Relaxed point defects in MgZnAl2Ga2Te2Se6 (P1)

Each is one defect in a periodic cell, named by the atoms that it adds and removes. Nearby atoms may have rearranged, and its site needn't be the most stable one. Unless it was free, the lattice is the bulk crystal's, which may come from another functional.

One Se vacancy (Al8Ga8Mg4Se23Te8Zn4, charge +2), relaxed in r2SCAN+rVV10:
55
Lattice="8.112 -8.0542 0.0035 8.285 8.0445 0.0019 0.0128 -7.8508 11.0825" pbc="T T T"
Mg 8.137 -7.96 0.045
Zn 4.061 -4.029 0.048
Al 3.895 0.037 0.064
Al 12.166 0.05 0.085
Se 6.043 -3.902 1.485
Te 6.056 -0.034 1.549
Te 10.005 -4.165 1.597
Se 2.058 0.138 1.578
Se 10.275 0.115 1.554
Te 10.164 3.883 1.62
Te 14.221 -0.129 1.651
Ga 6.029 -5.882 2.885
Ga 1.968 -1.873 2.911
Ga 10.165 -1.903 2.886
Ga 6.104 1.756 3.316
Se 12.289 -2.081 4.036
Se 12.076 -5.866 4.148
Se 3.934 -5.84 4.099
Se 4.077 -2.036 4.072
Se 8.008 -9.948 4.185
Se 8.098 -5.984 4.177
Se 8.108 -1.883 4.185
Se 8.242 2.062 4.242
Al 3.93 -3.929 5.527
Mg 12.403 0.057 5.467
Al 7.985 -7.952 5.581
Zn 8.181 -3.935 5.581
Al 12.15 -3.896 5.568
Mg 4.126 0.02 5.58
Al 8.144 0.043 5.636
Zn 8.088 -11.929 5.662
Se 2.032 -3.801 7.007
Se 10.22 -3.812 6.989
Se 6.105 -7.838 7.069
Te 6.024 -4.075 7.092
Te 14.214 -4.052 7.142
Se 6.212 0.21 7.055
Te 10.035 -8.117 7.184
Te 10.225 -0.041 7.156
Ga 10.253 -5.819 8.326
Ga 6.087 -1.83 8.334
Ga 6.003 -9.836 8.424
Ga 1.971 -5.803 8.36
Se 8.013 -13.771 9.627
Se 8.128 -5.699 9.569
Se 8.174 -1.772 9.599
Se 8.088 -9.962 9.657
Se 12.195 -9.75 9.713
Se 4.055 -5.873 9.674
Se 12.264 -5.872 9.71
Se 3.958 -9.803 9.766
Zn 11.659 -11.824 10.746
Al 8.674 -3.733 10.68
Mg 8.329 -7.816 11.032
Al 7.932 -11.867 11.08

One Se vacancy (Al8Ga8Mg4Se23Te8Zn4, charge -2), relaxed in r2SCAN+rVV10:
55
Lattice="8.112 -8.0542 0.0035 8.285 8.0445 0.0019 0.0128 -7.8508 11.0825" pbc="T T T"
Al 7.981 -4.072 0.013
Al 12.221 0.004 0.045
Al 8.116 4.009 0.031
Mg 8.125 -0.027 0.054
Zn 12.249 4.05 0.083
Mg 0.724 -0.033 0.255
Se 6.151 4.118 1.448
Te 10.121 -4.209 1.539
Se 6.072 -3.923 1.469
Te 5.74 -0.061 1.472
Te 14.384 -0.069 1.505
Se 10.291 0.042 1.507
Te 10.138 4.047 1.626
Ga 1.689 -1.345 2.633
Ga 6.064 2.11 2.811
Ga 6.067 -5.914 2.853
Ga 10.216 -1.963 2.87
Se 3.878 -1.976 4.016
Se 3.999 -5.855 4.122
Se 12.137 -5.866 4.149
Se 12.29 -2.052 4.12
Se 8.132 -1.884 4.127
Se 8.152 2.018 4.1
Se 8.109 -6.037 4.197
Se 7.844 -9.976 4.275
Al 3.899 -3.839 5.448
Zn 16.325 -3.974 5.543
Zn 8.193 -3.936 5.547
Mg 4.183 0.019 5.509
Mg 4.115 -7.966 5.563
Al 7.952 -8.03 5.613
Al 12.152 -3.952 5.58
Al 8.113 0.09 5.55
Se 1.978 -3.804 6.912
Te 6.028 -3.975 7.029
Se 10.204 -3.824 6.997
Se 6.234 0.184 7.043
Se 6.117 -7.868 7.149
Te 10.069 -8.052 7.159
Te 14.237 -4.13 7.153
Te 10.156 0.032 7.161
Ga 6.044 -9.923 8.447
Ga 10.163 -5.799 8.431
Ga 2.01 -5.698 8.406
Ga 6.192 -1.794 8.457
Se 4.143 -5.773 9.532
Se 8.147 -10.009 9.679
Se 4.019 -9.871 9.692
Se 12.209 -9.809 9.715
Se 12.223 -5.87 9.736
Se 8.081 -5.757 9.669
Se 8.228 -1.894 9.74
Se 8.104 -13.896 9.766
Al 3.496 -7.734 10.963
Zn 4.176 -3.849 11.057

One Te vacancy (Al8Ga8Mg4Se24Te7Zn4, charge +2), relaxed in r2SCAN+rVV10:
55
Lattice="8.112 -8.0542 0.0035 8.285 8.0445 0.0019 0.0128 -7.8508 11.0825" pbc="T T T"
Zn 12.266 4.033 0.046
Mg 8.323 7.937 0.035
Al 3.933 -0.021 0.08
Al 12.204 -0.007 0.05
Se 6.047 -3.887 1.508
Se 10.223 0.046 1.451
Se 2.056 0.14 1.549
Se 6.209 4.169 1.48
Te 6.001 -0.106 1.641
Te 10.173 3.883 1.591
Te 14.219 -0.124 1.658
Ga 6.041 -5.906 2.904
Ga 1.976 -1.895 2.867
Ga 6.102 2.169 2.875
Ga 10.182 -1.448 3.263
Se 12.071 -5.795 4.02
Se 3.95 -5.85 4.113
Se 8.15 -5.942 4.125
Se 12.285 -2.054 4.079
Se 4.061 -2.031 4.087
Se 8.041 -9.909 4.188
Se 8.08 -1.88 4.22
Se 8.171 2.072 4.166
Al 3.923 -3.918 5.53
Mg 4.15 0.128 5.466
Zn 8.083 -11.965 5.572
Mg 4.143 -7.939 5.561
Al 8.055 -7.917 5.564
Zn 8.199 -3.983 5.64
Al 12.079 -3.968 5.554
Al 8.055 0.155 5.627
Se 2.002 -3.769 6.979
Se 10.212 -3.799 7.038
Se 6.172 -7.797 7.073
Te 6.015 -4.049 7.099
Te 14.201 -4.043 7.077
Se 6.161 0.244 7.069
Te 10.095 -8.054 7.17
Te 10.164 0.002 7.152
Ga 6.001 -9.83 8.347
Ga 1.993 -5.739 8.337
Ga 10.191 -5.793 8.424
Ga 6.119 -1.794 8.369
Se 8.125 -10.065 9.591
Se 8.203 -1.959 9.606
Se 8.043 -13.917 9.653
Se 3.981 -9.82 9.717
Se 12.167 -9.846 9.717
Se 4.001 -5.916 9.72
Se 12.263 -5.885 9.73
Se 8.108 -5.76 9.659
Al 7.443 -11.975 10.738
Zn 4.626 -3.878 10.806
Mg 8.153 -7.912 11.028
Al 8.134 -3.84 11.077

One Te vacancy (Al8Ga8Mg4Se24Te7Zn4, charge -2), relaxed in r2SCAN+rVV10:
55
Lattice="8.112 -8.0542 0.0035 8.285 8.0445 0.0019 0.0128 -7.8508 11.0825" pbc="T T T"
Al 7.926 -3.982 0.012
Al 12.638 -0.113 0.028
Al 3.805 -0.004 0.038
Mg 8.337 0.048 0.002
Al 8.063 4.098 0.014
Zn 4.107 -4.064 0.08
Mg 15.483 0.097 0.391
Se 1.822 0.048 1.393
Se 10.492 0.056 1.399
Se 6.114 4.169 1.442
Se 6.091 -3.946 1.501
Te 10.064 -4.139 1.552
Te 5.969 -0.061 1.551
Te 10.158 3.904 1.569
Ga 6.391 -6.341 2.552
Ga 1.913 -1.869 2.834
Ga 10.231 -1.86 2.804
Ga 6.096 2.187 2.845
Se 4.185 -5.91 3.982
Se 12.151 -5.817 4.129
Se 3.989 -2.02 4.087
Se 12.319 -1.979 4.058
Se 8.171 -1.854 4.131
Se 8.164 2.071 4.142
Se 7.987 -9.849 4.183
Se 8.308 -5.963 4.287
Al 3.974 -4.032 5.417
Zn 8.091 -11.939 5.54
Mg 12.246 -7.965 5.54
Mg 4.085 -7.897 5.51
Al 12.16 -3.863 5.526
Al 8.078 -7.881 5.639
Zn 8.263 -3.91 5.573
Al 8.087 0.097 5.555
Se 2.042 -3.881 6.912
Te 6.066 -4.057 7.02
Se 10.268 -3.699 7.006
Se 6.199 0.141 7.034
Se 6.129 -7.855 7.072
Te 14.247 -4.042 7.096
Te 10.134 0.008 7.156
Te 10.103 -8.013 7.265
Ga 6.03 -9.842 8.438
Ga 10.237 -5.682 8.441
Ga 6.075 -1.883 8.425
Ga 1.885 -5.792 8.456
Se 8.125 -9.942 9.642
Se 12.093 -9.921 9.619
Se 3.973 -9.851 9.741
Se 3.994 -5.911 9.689
Se 12.256 -5.876 9.727
Se 8.109 -5.663 9.66
Se 7.942 -13.807 9.75
Se 8.048 -1.741 9.827
Zn 12.209 -11.885 11.076

One Te vacancy (Al8Ga8Mg4Se24Te7Zn4, charge +1, atomic moments summing to 0.5 μB), relaxed in r2SCAN+rVV10:
55
Lattice="8.112 -8.0542 0.0035 8.285 8.0445 0.0019 0.0128 -7.8508 11.0825" pbc="T T T"
Al 12.162 0.009 0.034
Al 8.125 3.996 0.003
Zn 12.25 4.006 0.039
Mg 8.316 7.927 0.048
Al 3.931 -0.02 0.075
Se 10.21 0.015 1.348
Se 6.032 -3.886 1.5
Se 6.212 4.156 1.487
Te 6.007 -0.114 1.615
Te 14.197 -0.121 1.638
Se 2.056 0.128 1.552
Te 10.174 3.872 1.611
Ga 6.042 -5.912 2.895
Ga 1.978 -1.902 2.879
Ga 6.095 2.149 2.878
Ga 10.227 -0.929 3.615
Se 12.082 -5.835 4.043
Se 12.331 -2.108 4.05
Se 8.142 -5.955 4.125
Se 3.967 -5.867 4.128
Se 4.067 -2.038 4.096
Se 8.033 -9.906 4.186
Se 8.043 -1.897 4.186
Se 8.149 2.056 4.184
Al 3.937 -3.931 5.535
Al 12.093 -3.95 5.521
Mg 12.419 0.016 5.521
Mg 4.171 0.108 5.499
Al 8.049 -7.919 5.569
Zn 8.19 -3.934 5.585
Zn 16.368 -3.922 5.572
Al 8.056 0.073 5.601
Se 2.008 -3.778 6.978
Se 10.209 -3.801 7
Se 6.152 -7.806 7.062
Te 6.027 -4.052 7.099
Te 14.208 -4.056 7.078
Se 6.185 0.238 7.093
Te 10.09 -8.057 7.182
Te 10.164 -0.018 7.177
Ga 5.989 -9.84 8.334
Ga 1.998 -5.757 8.325
Ga 10.189 -5.771 8.405
Ga 6.129 -1.802 8.377
Se 8.106 -10.072 9.575
Se 8.101 -5.748 9.637
Se 8.218 -1.968 9.621
Se 8.065 -13.923 9.671
Se 3.973 -9.828 9.723
Se 12.179 -9.848 9.705
Se 3.997 -5.907 9.729
Se 12.27 -5.879 9.687
Al 7.414 -11.977 10.72
Zn 4.627 -3.866 10.812
Mg 8.17 -7.911 11.001

One Te vacancy (Al8Ga8Mg4Se24Te7Zn4, charge -1, atomic moments summing to 0.5 μB), relaxed in r2SCAN+rVV10:
55
Lattice="8.112 -8.0542 0.0035 8.285 8.0445 0.0019 0.0128 -7.8508 11.0825" pbc="T T T"
Al 7.939 -3.978 0.009
Zn 12.216 -4.022 0.023
Al 3.835 0.009 0.028
Al 8.073 4.102 0.014
Zn 4.084 -4.013 0.074
Al 12.458 -0.022 0.061
Mg 15.709 0.141 0.422
Se 1.882 0.068 1.437
Te 10.072 -4.131 1.549
Se 6.081 -3.961 1.498
Se 10.443 0.081 1.473
Se 6.136 4.165 1.451
Te 5.978 -0.076 1.564
Te 10.164 3.912 1.565
Ga 6.214 -6.307 2.504
Ga 1.93 -1.878 2.848
Ga 10.231 -1.889 2.846
Ga 6.107 2.178 2.85
Se 4.129 -5.923 3.983
Se 12.151 -5.832 4.111
Se 4.014 -2.042 4.079
Se 12.328 -1.997 4.063
Se 8.16 -1.866 4.14
Se 8.18 2.063 4.137
Se 7.983 -9.881 4.163
Se 8.173 -6.003 4.177
Al 3.979 -4.028 5.433
Mg 4.085 -7.923 5.52
Zn 8.234 -3.955 5.528
Al 12.169 -3.893 5.52
Zn 16.376 -3.913 5.543
Mg 4.154 0.078 5.511
Al 8.045 -7.905 5.593
Al 8.103 0.096 5.557
Se 2.045 -3.878 6.918
Te 6.07 -4.039 7.045
Se 10.254 -3.783 6.982
Se 6.207 0.166 7.027
Se 6.134 -7.847 7.067
Te 14.247 -4.034 7.101
Te 10.094 -8.044 7.21
Te 10.14 -0.021 7.169
Ga 6.036 -9.834 8.435
Ga 1.899 -5.803 8.442
Ga 10.242 -5.744 8.426
Ga 6.103 -1.833 8.42
Se 8.133 -9.942 9.642
Se 7.951 -13.803 9.749
Se 3.964 -9.832 9.72
Se 12.149 -9.838 9.696
Se 3.997 -5.881 9.695
Se 12.301 -5.861 9.73
Se 8.137 -5.666 9.657
Se 8.05 -1.707 9.861
Mg 8.325 -7.806 11.084

One Mg vacancy (Al8Ga8Mg3Se24Te8Zn4, charge -2), relaxed in r2SCAN+rVV10:
55
Lattice="8.112 -8.0542 0.0035 8.285 8.0445 0.0019 0.0128 -7.8508 11.0825" pbc="T T T"
Zn 4.03 -4.026 0.048
Zn 12.227 -4.027 0.043
Al 3.848 0.022 0.086
Al 12.239 -0.012 0.086
Te 14.427 -0.034 1.399
Se 1.914 0.07 1.403
Se 6.158 4.139 1.446
Se 6.067 -3.883 1.453
Se 10.291 0.092 1.518
Te 10.143 3.9 1.544
Te 10.061 -4.145 1.556
Te 5.992 -0.087 1.606
Ga 6.027 -5.945 2.771
Ga 1.959 -1.841 2.776
Ga 6.121 2.181 2.849
Ga 10.184 -1.918 2.857
Se 3.964 -5.844 4.083
Se 12.156 -5.837 4.115
Se 4.022 -2.04 4.079
Se 12.285 -2.021 4.076
Se 8.034 -9.928 4.173
Se 8.075 -5.976 4.163
Se 8.14 -1.862 4.191
Se 8.173 2.064 4.176
Al 3.921 -3.935 5.521
Al 12.145 -3.912 5.539
Mg 4.183 0.07 5.501
Mg 12.349 0.101 5.517
Zn 8.099 -11.965 5.585
Al 8.007 -7.945 5.553
Zn 8.172 -3.932 5.579
Al 8.105 0.107 5.611
Se 6.119 -7.871 7.044
Se 2.017 -3.824 6.983
Se 10.217 -3.8 6.986
Te 10.075 -8.031 7.14
Te 14.233 -4.063 7.121
Te 6.017 -4.034 7.086
Se 6.198 0.16 7.055
Te 10.161 0.02 7.184
Ga 6.024 -9.86 8.433
Ga 10.185 -5.766 8.418
Ga 1.903 -5.751 8.499
Ga 6.166 -1.831 8.489
Se 8.113 -9.977 9.644
Se 3.979 -9.816 9.733
Se 12.153 -9.825 9.725
Se 4.042 -5.882 9.717
Se 12.233 -5.889 9.712
Se 8.103 -5.735 9.653
Se 8.036 -13.894 9.775
Se 8.144 -1.796 9.762
Al 7.971 -11.933 11.035
Al 8.079 -3.754 11.024
Mg 8.247 -7.856 11.078

One Mg vacancy (Al8Ga8Mg3Se24Te8Zn4, charge -1, atomic moments summing to 0.6 μB), relaxed in r2SCAN+rVV10:
55
Lattice="8.112 -8.0542 0.0035 8.285 8.0445 0.0019 0.0128 -7.8508 11.0825" pbc="T T T"
Al 7.934 -4.022 0.022
Zn 12.212 -4.033 0.039
Mg 8.293 0.014 0.011
Al 12.25 -0.013 0.018
Zn 4.012 -4.013 0.05
Al 3.881 0.003 0.089
Te 14.633 0.12 1.186
Se 1.971 0.088 1.439
Se 6.146 4.147 1.426
Se 6.029 -3.854 1.498
Se 10.377 0.091 1.532
Te 10.127 3.897 1.539
Te 10.057 -4.164 1.571
Te 6.03 -0.082 1.602
Ga 6.04 -5.902 2.829
Ga 1.945 -1.852 2.777
Ga 6.125 2.19 2.85
Ga 10.197 -1.924 2.871
Se 8.001 -9.909 4.148
Se 3.955 -5.903 4.087
Se 12.158 -5.838 4.108
Se 3.996 -2.083 4.09
Se 12.304 -2.01 4.078
Se 8.09 -5.983 4.177
Se 8.145 -1.862 4.183
Se 8.182 2.07 4.166
Al 3.912 -3.979 5.535
Al 12.164 -3.922 5.533
Mg 4.164 0.053 5.476
Zn 8.095 -11.953 5.562
Al 7.999 -7.952 5.572
Zn 8.174 -3.924 5.582
Al 8.082 0.111 5.599
Mg 12.332 0.075 5.585
Se 1.992 -3.873 7.003
Se 10.234 -3.804 6.976
Se 6.171 0.157 7.037
Te 10.074 -8.05 7.143
Se 6.122 -7.866 7.076
Te 6.021 -4.06 7.089
Te 14.249 -4.056 7.12
Te 10.113 -0.02 7.211
Ga 6.043 -9.86 8.45
Ga 10.187 -5.773 8.398
Ga 1.844 -5.812 8.533
Ga 6.158 -1.842 8.457
Se 8.113 -5.738 9.645
Se 8.136 -9.973 9.661
Se 3.985 -9.82 9.726
Se 12.153 -9.837 9.711
Se 3.984 -5.89 9.721
Se 12.253 -5.868 9.693
Se 7.866 -13.841 9.783
Se 8.12 -1.782 9.763
Al 8.073 -3.754 11.011

One Zn vacancy (Al8Ga8Mg4Se24Te8Zn3, charge -2), relaxed in r2SCAN+rVV10:
55
Lattice="8.112 -8.0542 0.0035 8.285 8.0445 0.0019 0.0128 -7.8508 11.0825" pbc="T T T"
Al 8.03 -4.054 0.04
Zn 4.037 -4.019 0.051
Al 8.005 4.035 0.056
Te 10.213 -4.089 1.353
Se 6.096 4.134 1.399
Se 6.072 -3.906 1.453
Se 2.069 0.082 1.525
Se 10.265 0.125 1.522
Te 6.002 -0.099 1.601
Te 14.202 -0.087 1.635
Te 10.169 3.898 1.554
Ga 10.129 -1.983 2.764
Ga 6.15 2.235 2.781
Ga 6.058 -5.866 2.866
Ga 1.965 -1.917 2.864
Se 12.178 -5.855 4.086
Se 3.983 -5.833 4.132
Se 4.039 -2.041 4.121
Se 12.203 -2.042 4.076
Se 8.036 -9.921 4.203
Se 8.125 -5.959 4.165
Se 8.102 -1.88 4.155
Se 8.187 2.06 4.159
Al 12.113 -3.939 5.499
Mg 4.189 0.103 5.521
Mg 12.357 0.062 5.514
Al 8.026 -7.926 5.586
Zn 16.392 -3.956 5.587
Al 3.927 -3.929 5.582
Zn 8.14 -3.902 5.585
Al 8.102 0.091 5.555
Se 6.116 -7.85 7.048
Se 2.005 -3.86 7.017
Se 10.207 -3.834 6.971
Se 6.228 0.204 7.038
Te 6.014 -4.005 7.143
Te 14.209 -4.033 7.071
Te 10.149 -0.021 7.144
Te 10.086 -8.058 7.175
Ga 6.013 -9.856 8.418
Ga 10.191 -5.776 8.428
Ga 2.02 -5.834 8.48
Ga 6.052 -1.75 8.496
Se 7.981 -13.809 9.645
Se 8.081 -10.001 9.639
Se 8.202 -1.939 9.649
Se 3.963 -9.84 9.725
Se 12.261 -5.849 9.71
Se 8.123 -5.736 9.67
Se 12.195 -9.816 9.8
Se 3.999 -5.857 9.775
Mg 0.036 -7.862 11.074
Mg 8.245 -7.876 11.068
Al 12.159 -7.855 11.083
Al 3.955 -7.812 11.068

One Zn vacancy (Al8Ga8Mg4Se24Te8Zn3, charge -1, atomic moments summing to 0.6 μB), relaxed in r2SCAN+rVV10:
55
Lattice="8.112 -8.0542 0.0035 8.285 8.0445 0.0019 0.0128 -7.8508 11.0825" pbc="T T T"
Zn 4.09 -4.003 0.062
Al 12.118 0.044 0.056
Al 8.034 4.016 0.057
Te 10.43 -3.919 1.166
Se 6.152 4.161 1.432
Se 6.144 -3.906 1.474
Se 2.054 0.09 1.501
Te 10.204 3.908 1.548
Te 5.98 -0.097 1.602
Te 14.188 -0.109 1.647
Se 10.223 0.152 1.555
Ga 10.138 -1.928 2.839
Ga 6.126 2.234 2.78
Ga 6.061 -5.881 2.878
Ga 1.969 -1.908 2.867
Se 12.128 -5.82 4.05
Se 3.983 -5.833 4.127
Se 4.05 -2.037 4.108
Se 12.217 -2.03 4.101
Se 8.036 -9.929 4.196
Se 8.135 -5.953 4.168
Se 8.085 -1.932 4.165
Se 8.153 2.024 4.168
Mg 4.078 -7.963 5.537
Al 12.106 -3.937 5.517
Mg 4.186 0.122 5.484
Al 8.043 -7.943 5.578
Al 3.91 -3.923 5.57
Zn 8.135 -3.929 5.642
Al 8.085 0.056 5.57
Zn 8.272 4.078 5.566
Se 1.987 -3.862 7.003
Se 10.211 -3.825 7
Se 6.144 -7.858 7.05
Te 14.214 -4.058 7.071
Te 10.142 -0.051 7.148
Se 6.199 0.159 7.056
Te 10.108 -8.05 7.166
Te 5.977 -4.045 7.158
Ga 6.027 -9.873 8.403
Ga 2.014 -5.848 8.445
Ga 10.204 -5.776 8.438
Ga 6.002 -1.809 8.518
Se 7.992 -13.817 9.649
Se 8.114 -9.994 9.622
Se 8.149 -1.951 9.65
Se 3.983 -9.848 9.717
Se 12.279 -5.849 9.72
Se 8.128 -5.741 9.663
Se 12.046 -9.773 9.793
Se 3.982 -5.853 9.763
Al 8.061 -11.907 11.083
Mg 8.215 -7.871 11.068
Al 3.949 -7.814 11.054
Mg 8.297 0.165 11.072

One Ga vacancy (Al8Ga7Mg4Se24Te8Zn4, charge -3), relaxed in r2SCAN+rVV10:
55
Lattice="8.112 -8.0542 0.0035 8.285 8.0445 0.0019 0.0128 -7.8508 11.0825" pbc="T T T"
Zn 12.226 -4.067 0.041
Mg 0.187 -0.034 0.023
Al 12.167 0.022 0.045
Al 8.17 3.973 0.026
Al 3.844 0.081 0.069
Zn 12.132 4.009 0.149
Se 6.04 -3.948 1.428
Se 6.159 4.111 1.408
Se 10.281 0.116 1.538
Se 2.106 0.151 1.535
Te 10.061 -4.17 1.578
Te 6.013 -0.073 1.572
Te 14.253 -0.098 1.579
Te 10.078 4.142 1.634
Ga 6.034 -5.889 2.881
Ga 10.171 -1.916 2.86
Ga 6.142 2.172 2.853
Se 4.051 -2.084 4.017
Se 3.974 -5.868 4.137
Se 12.188 -5.866 4.138
Se 12.263 -2.055 4.091
Se 7.987 -9.868 4.163
Se 8.071 -5.988 4.212
Se 8.115 -1.854 4.175
Se 8.175 2.108 4.196
Mg 4.17 -0.073 5.412
Zn 8.054 -11.799 5.531
Mg 4.133 -7.983 5.538
Al 12.149 -3.948 5.549
Al 3.971 -3.832 5.462
Al 7.948 -8.045 5.567
Zn 8.143 -3.916 5.583
Al 8.076 0.133 5.576
Se 2.025 -3.822 6.936
Se 10.212 -3.832 6.976
Se 6.174 0.191 7.042
Te 10.079 -8.051 7.112
Se 6.113 -7.832 7.144
Te 6.022 -4.052 7.118
Te 14.22 -4.049 7.135
Te 10.156 0.004 7.143
Ga 10.191 -5.821 8.389
Ga 2 -5.74 8.377
Ga 6.117 -1.814 8.413
Ga 5.991 -9.858 8.458
Se 8.028 -13.817 9.63
Se 4.081 -5.851 9.641
Se 8.102 -5.765 9.604
Se 8.168 -1.949 9.643
Se 8.113 -9.998 9.662
Se 12.167 -9.824 9.748
Se 12.238 -5.87 9.714
Se 3.986 -9.806 9.781
Al 7.971 -11.918 11.083
Mg 8.256 -7.843 11.068

One Ga vacancy (Al8Ga7Mg4Se24Te8Zn4, charge -2, atomic moments summing to 0.6 μB), relaxed in r2SCAN+rVV10:
55
Lattice="8.112 -8.0542 0.0035 8.285 8.0445 0.0019 0.0128 -7.8508 11.0825" pbc="T T T"
Zn 12.234 -4.034 0.041
Al 3.871 0 0.038
Al 8.145 4.075 0.034
Al 12.159 0.015 0.056
Zn 12.221 4.059 0.109
Se 6.061 -3.922 1.443
Se 6.159 4.14 1.429
Se 2.063 -0.314 1.485
Se 10.261 0.084 1.536
Te 10.069 -4.184 1.561
Te 5.993 -0.079 1.589
Te 14.239 -0.096 1.598
Te 10.154 4.443 1.644
Ga 6.029 -5.877 2.883
Ga 10.163 -1.939 2.898
Ga 6.128 2.181 2.857
Se 3.947 -5.854 4.105
Se 12.164 -5.876 4.12
Se 4.119 -2.091 4.063
Se 12.266 -2.061 4.09
Se 7.954 -9.867 4.192
Se 8.075 -5.986 4.196
Se 8.101 -1.874 4.183
Se 8.186 2.114 4.155
Mg 4.166 -0.058 5.437
Zn 8.058 -11.817 5.537
Mg 4.138 -7.971 5.521
Al 12.141 -3.959 5.545
Al 3.979 -3.857 5.488
Al 7.956 -8.022 5.575
Zn 8.128 -3.936 5.603
Al 8.083 0.138 5.555
Se 2.026 -3.818 6.945
Se 10.209 -3.817 6.976
Se 6.186 0.21 7.036
Te 10.076 -8.021 7.137
Se 6.114 -7.819 7.143
Te 14.221 -4.077 7.126
Te 10.16 0.013 7.126
Te 6.017 -4.1 7.159
Ga 6.033 -9.87 8.405
Ga 10.196 -5.783 8.409
Ga 1.991 -5.744 8.371
Ga 6.093 -1.815 8.372
Se 8.026 -13.805 9.639
Se 8.129 -10 9.639
Se 8.162 -1.923 9.593
Se 4.01 -9.823 9.703
Se 12.164 -9.815 9.733
Se 4.033 -5.877 9.706
Se 8.156 -5.719 9.712
Se 12.226 -5.847 9.764
Al 7.976 -11.9 11.078
Mg 0.11 -7.872 11.056
Mg 8.234 -7.873 11.074

One Al vacancy (Al7Ga8Mg4Se24Te8Zn4, charge -3), relaxed in r2SCAN+rVV10:
55
Lattice="8.112 -8.0542 0.0035 8.285 8.0445 0.0019 0.0128 -7.8508 11.0825" pbc="T T T"
Al 7.984 -4.023 0.014
Mg 0.179 0.017 0.027
Al 12.144 0.008 0.04
Al 8.067 4.02 0.002
Mg 8.095 -0.04 0.077
Se 6.167 4.167 1.447
Se 6.062 -3.915 1.462
Te 5.816 -0.011 1.453
Se 2.116 0.103 1.537
Se 10.248 0.087 1.505
Te 10.167 3.908 1.539
Te 10.095 -4.149 1.565
Te 14.234 -0.094 1.576
Ga 6.056 -5.881 2.849
Ga 1.901 -1.812 2.778
Ga 6.181 2.075 2.756
Ga 10.152 -1.92 2.859
Se 4.02 -2.056 4.047
Se 3.984 -5.858 4.13
Se 12.21 -5.807 4.092
Se 12.229 -2.007 4.122
Se 7.99 -9.945 4.19
Se 8.09 -5.991 4.194
Se 8.104 -1.854 4.18
Se 8.219 2.069 4.162
Mg 4.181 0.084 5.411
Al 3.91 -3.902 5.524
Al 12.153 -3.934 5.542
Mg 4.082 -7.957 5.594
Al 7.986 -7.983 5.585
Zn 8.164 -3.909 5.579
Zn 16.372 -3.945 5.56
Al 8.132 0.13 5.585
Se 1.991 -3.764 6.945
Se 10.216 -3.813 6.982
Se 6.192 0.165 7.013
Te 10.099 -8.029 7.117
Se 6.135 -7.92 7.093
Te 6.014 -4.058 7.099
Te 14.244 -4.078 7.081
Te 10.154 0.07 7.21
Ga 10.183 -5.776 8.415
Ga 6.115 -1.815 8.417
Ga 5.951 -9.941 8.515
Ga 2.068 -5.659 8.488
Se 8.137 -9.992 9.643
Se 8.195 -1.926 9.636
Se 8.009 -13.775 9.655
Se 12.182 -9.812 9.734
Se 4.002 -5.878 9.747
Se 12.247 -5.898 9.704
Se 8.116 -5.764 9.658
Se 4.02 -9.796 9.787
Zn 4.04 -11.805 11.029
Zn 4.162 -3.901 11.041

One Al vacancy (Al7Ga8Mg4Se24Te8Zn4, charge -2, atomic moments summing to 0.6 μB), relaxed in r2SCAN+rVV10:
55
Lattice="8.112 -8.0542 0.0035 8.285 8.0445 0.0019 0.0128 -7.8508 11.0825" pbc="T T T"
Al 7.999 -4.046 0.003
Al 12.136 0.048 0.032
Al 8.068 4.019 0.009
Mg 0.192 -0.001 0.054
Se 6.069 -3.936 1.437
Se 6.146 4.141 1.445
Te 5.783 -0.14 1.473
Se 10.222 0.099 1.492
Te 10.17 3.919 1.546
Te 10.1 -4.15 1.562
Te 14.225 -0.087 1.572
Se 2.143 0.116 1.567
Ga 10.151 -1.911 2.843
Ga 1.912 -1.814 2.803
Ga 6.093 2.091 2.761
Ga 6.058 -5.885 2.86
Se 3.979 -5.86 4.118
Se 12.158 -5.841 4.11
Se 4.018 -2.056 4.076
Se 12.229 -2.019 4.099
Se 8.083 -1.836 4.149
Se 8.163 2.032 4.121
Se 7.99 -9.945 4.187
Se 8.101 -5.981 4.189
Zn 16.342 -3.965 5.532
Al 3.911 -3.923 5.531
Al 12.133 -3.932 5.534
Mg 4.171 0.068 5.474
Mg 4.094 -7.965 5.569
Al 7.99 -7.974 5.577
Zn 8.151 -3.903 5.57
Al 8.129 0.118 5.593
Se 1.974 -3.845 6.935
Se 10.205 -3.803 6.984
Se 6.206 0.183 7.036
Te 10.078 -8.037 7.139
Se 6.139 -7.902 7.084
Te 14.22 -4.077 7.086
Te 6.021 -4.037 7.092
Te 10.175 0.03 7.204
Ga 10.169 -5.774 8.409
Ga 6.114 -1.803 8.426
Ga 6 -9.92 8.486
Ga 2.1 -5.724 8.508
Se 8.175 -10.022 9.619
Se 8.049 -13.808 9.66
Se 12.171 -9.772 9.724
Se 12.236 -5.851 9.696
Se 4.1 -5.824 9.73
Se 8.09 -5.753 9.651
Se 8.191 -1.927 9.654
Se 4.161 -9.649 9.917
Zn 4.029 -11.768 11.03
Zn 4.133 -3.839 11.038
Mg 8.132 -7.905 11.081
